Relaxed structures from a DFT study of the aqueous equilibrium [Fe(OH)(H2O)5]⁺ ⇌ [Fe(OH)2(H2O)4] + H⁺

They can include metastable forms and fragments. Learned potentials proposed many of the starting structures.

A dissolved species (1 Fe, 9 H and 5 O atoms, charge +1, quintet), relaxed in B3LYP-D4 in a continuum of water:
15
pbc="F F F"
Fe -0.083 0.277 -0.252
O -1.566 -0.982 0.601
O -0.47 1.536 -1.631
O 0.468 -1.502 -1.416
O 1.845 0.068 0.615
O -0.492 1.592 1.457
H 0.071 2.379 1.533
H -0.226 -1.877 -1.981
H -0.367 1.206 -2.536
H -1.497 -1.945 0.49
H 1.988 0.355 1.531
H 1.248 -1.42 -1.988
H -1.402 1.92 1.539
H -1.841 -0.837 1.521
H 2.326 -0.77 0.517

A dissolved species (1 Fe, 11 H and 6 O atoms, charge +1, quintet), relaxed in B3LYP-D4 in a continuum of water:
18
pbc="F F F"
Fe 0.02 -0.071 0.308
O 2.143 0.278 0.765
O 0.582 -2.195 -0.236
O -0.488 -0.492 2.135
O 0.606 0.269 -1.799
O -1.982 -0.302 -0.629
O -0.292 2.14 0.376
H 1.399 0.816 -1.914
H 2.493 1.171 0.614
H -1.216 2.421 0.275
H 0.4 -2.804 0.497
H -1.428 -0.685 2.261
H -0.078 0.693 -2.342
H -2.674 0.285 -0.286
H 2.781 -0.321 0.345
H 0.093 -2.561 -0.99
H -2.362 -1.195 -0.583
H 0.004 2.552 1.203

A dissolved species (1 Fe, 7 H and 4 O atoms, charge +1, quintet), relaxed in B3LYP-D4 in a continuum of water:
12
pbc="F F F"
Fe -0.171 -0.507 -0.187
O -1.445 -1.882 -0.168
O -0.729 1.404 -0.853
O 0.383 0.257 1.705
O 1.779 -0.672 -0.863
H -0.255 0.813 2.181
H -1.142 2.02 -0.226
H -2.31 -1.663 0.208
H 1.945 -0.981 -1.77
H -1.22 1.497 -1.686
H 0.762 -0.343 2.368
H 2.402 0.059 -0.708

A dissolved species (1 Fe, 9 H and 5 O atoms, charge +1, quintet), relaxed in B3LYP-D4 in a continuum of water:
15
pbc="F F F"
Fe 0.13 0.308 -0.001
O 0.577 2.151 0.19
O 1.545 -1.271 0.162
O -1.824 -0.4 -0.462
O -0.386 -0.238 2.063
O 0.484 0.131 -2.157
H 0.529 2.498 1.093
H 1.392 0.294 -2.456
H 1.463 -1.903 0.895
H -2.54 -0.311 0.187
H -1.158 0.204 2.449
H 0.321 -0.142 2.721
H -2.214 -0.199 -1.328
H -0.076 0.676 -2.732
H 1.756 -1.799 -0.625

A dissolved species with 12 outer waters (1 Fe, 35 H and 18 O atoms, charge +1, quintet), relaxed in B3LYP-D4 in a continuum of water:
54
pbc="F F F"
Fe -0.198 0.374 -0.095
O 1.765 1.219 0.232
O 0.811 -1.593 -0.634
O -0.421 -0.215 1.823
O 0.019 0.934 -2.187
O -2.221 -0.474 -0.681
O -1.199 2.319 0.191
H 0.864 0.649 -2.615
H 1.914 2.184 0.091
H -2.143 2.173 0.417
H 0.548 -2.261 0.036
H -1.343 -0.153 2.123
H -0.681 0.525 -2.741
H -2.893 0.173 -0.365
H 2.506 0.727 -0.183
H 0.574 -1.944 -1.529
H -2.424 -1.307 -0.187
H -0.813 2.856 0.922
O 1.978 3.938 0.137
H 1.53 4.328 -0.629
H 1.325 3.997 0.873
O 0.387 -2.233 -3.262
H -0.466 -1.775 -3.424
H 1.065 -1.566 -3.497
O 3.357 -0.653 -0.986
H 2.57 -1.203 -0.765
H 4.159 -1.158 -0.714
O -3.377 -0.48 2.574
H -3.92 -0.671 3.353
H -3.298 -1.329 2.08
O 5.679 -1.974 -0.28
H 5.75 -2.862 -0.665
H 5.767 -2.117 0.676
O 0.15 3.665 2.162
H -0.234 4.333 2.75
H 0.412 2.893 2.738
O -3.757 1.38 0.652
H -4.665 1.678 0.499
H -3.779 0.776 1.437
O 0.843 1.414 3.445
H 0.459 1.293 4.326
H 0.359 0.755 2.847
O -0.166 -2.786 1.637
H -0.21 -1.787 1.838
H 0.26 -3.214 2.393
O 2.256 -0.106 -3.382
H 2.846 -0.285 -2.607
H 2.793 0.357 -4.041
O -2.759 -2.616 0.939
H -1.854 -2.892 1.234
H -3.237 -3.424 0.7
O -1.933 -0.678 -3.345
H -2.249 -0.676 -2.407
H -2.706 -0.509 -3.904

A dissolved species with 12 outer waters (1 Fe, 35 H and 18 O atoms, charge +1, quintet), relaxed in B3LYP-D4 in a continuum of water:
54
pbc="F F F"
Fe 0.295 0.197 -0.151
O 2.274 1.111 0.003
O 1.172 -1.93 -0.473
O 0.094 -0.328 1.782
O 0.609 0.305 -2.303
O -1.756 -0.202 -0.755
O -0.424 2.281 0.228
H 1.559 0.354 -2.585
H 2.32 1.765 0.732
H -1.332 2.197 0.607
H 0.825 -2.495 0.256
H -0.783 -0.12 2.152
H 0.109 0.991 -2.826
H -2.392 0.284 -0.191
H 3.03 0.497 0.068
H 0.814 -2.296 -1.311
H -2.055 -1.138 -0.843
H 0.163 2.644 0.932
O 1.596 2.915 1.982
H 1.945 3.747 2.334
H 1.631 2.25 2.721
O -2.573 -0.171 3.024
H -2.689 -1.141 2.852
H -2.685 -0.047 3.978
O -2.678 -2.808 2.345
H -1.714 -2.964 2.18
H -2.918 -3.423 3.055
O 1.554 0.798 3.639
H 1.03 0.306 2.925
H 2.419 0.365 3.671
O -0.529 4.1 -1.826
H -1.301 4.668 -1.684
H -0.507 3.492 -1.046
O -0.73 2.157 -3.713
H -0.739 2.923 -3.083
H -1.66 1.904 -3.819
O 3.761 -1.127 -0.608
H 2.894 -1.594 -0.516
H 4.45 -1.768 -0.384
O 0.018 -2.896 1.812
H 0.583 -3.267 2.505
H 0.082 -1.877 1.901
O 3.248 0.237 -2.952
H 3.562 -0.301 -2.188
H 3.413 -0.312 -3.734
O -2.945 1.566 1.012
H -2.931 1 1.824
H -3.784 2.049 1.021
O -2.199 -2.846 -1.275
H -1.504 -2.781 -1.969
H -3.017 -3.047 -1.755
O -0.055 -2.285 -2.916
H 0.127 -1.314 -2.898
H 0.326 -2.626 -3.739

A dissolved species with 12 outer waters (1 Fe, 35 H and 18 O atoms, charge +1, quintet), relaxed in B3LYP-D4 in a continuum of water:
54
pbc="F F F"
Fe -0.352 -0.259 0.666
O 1.654 0.23 1.355
O 0.235 -2.392 0.155
O -0.818 -0.76 2.582
O 0.178 0.125 -1.389
O -2.388 -0.644 -0.044
O -0.879 1.907 1.096
H 1.141 0.114 -1.616
H 2.171 0.894 0.846
H -0.658 1.996 2.056
H 0.337 -2.835 1.029
H -1.752 -0.995 2.681
H -0.19 0.965 -1.787
H -2.767 0.04 -0.644
H 2.265 -0.521 1.553
H -0.523 -2.823 -0.305
H -2.437 -1.501 -0.52
H -0.303 2.552 0.613
O -1.961 -3.062 -1.325
H -1.592 -2.708 -2.175
H -2.423 -3.887 -1.535
O -0.381 1.553 3.765
H -1.132 1.786 4.331
H -0.57 0.619 3.437
O -3.331 1.515 -1.488
H -4.14 1.505 -2.021
H -3.537 2.051 -0.678
O -0.858 2.357 -2.41
H -1.782 2.196 -2.109
H -0.449 2.956 -1.75
O 3.151 -2.003 1.948
H 3.184 -2.319 1.021
H 2.353 -2.436 2.329
O 0.675 3.554 -0.408
H 1.555 3.102 -0.412
H 0.842 4.472 -0.148
O 2.942 2.03 -0.304
H 3.055 1.342 -1.004
H 3.827 2.378 -0.116
O 2.773 -2.5 -0.815
H 2.97 -3.314 -1.303
H 1.811 -2.546 -0.583
O -3.466 2.769 0.894
H -3.47 3.739 0.886
H -2.519 2.513 1.027
O 0.663 -2.892 2.806
H 0.314 -3.556 3.418
H 0.052 -2.084 2.856
O -0.675 -1.731 -3.286
H -0.382 -1.048 -2.638
H -1.219 -1.251 -3.929
O 2.833 -0.075 -2.008
H 3.046 -0.122 -2.952
H 2.928 -0.996 -1.65
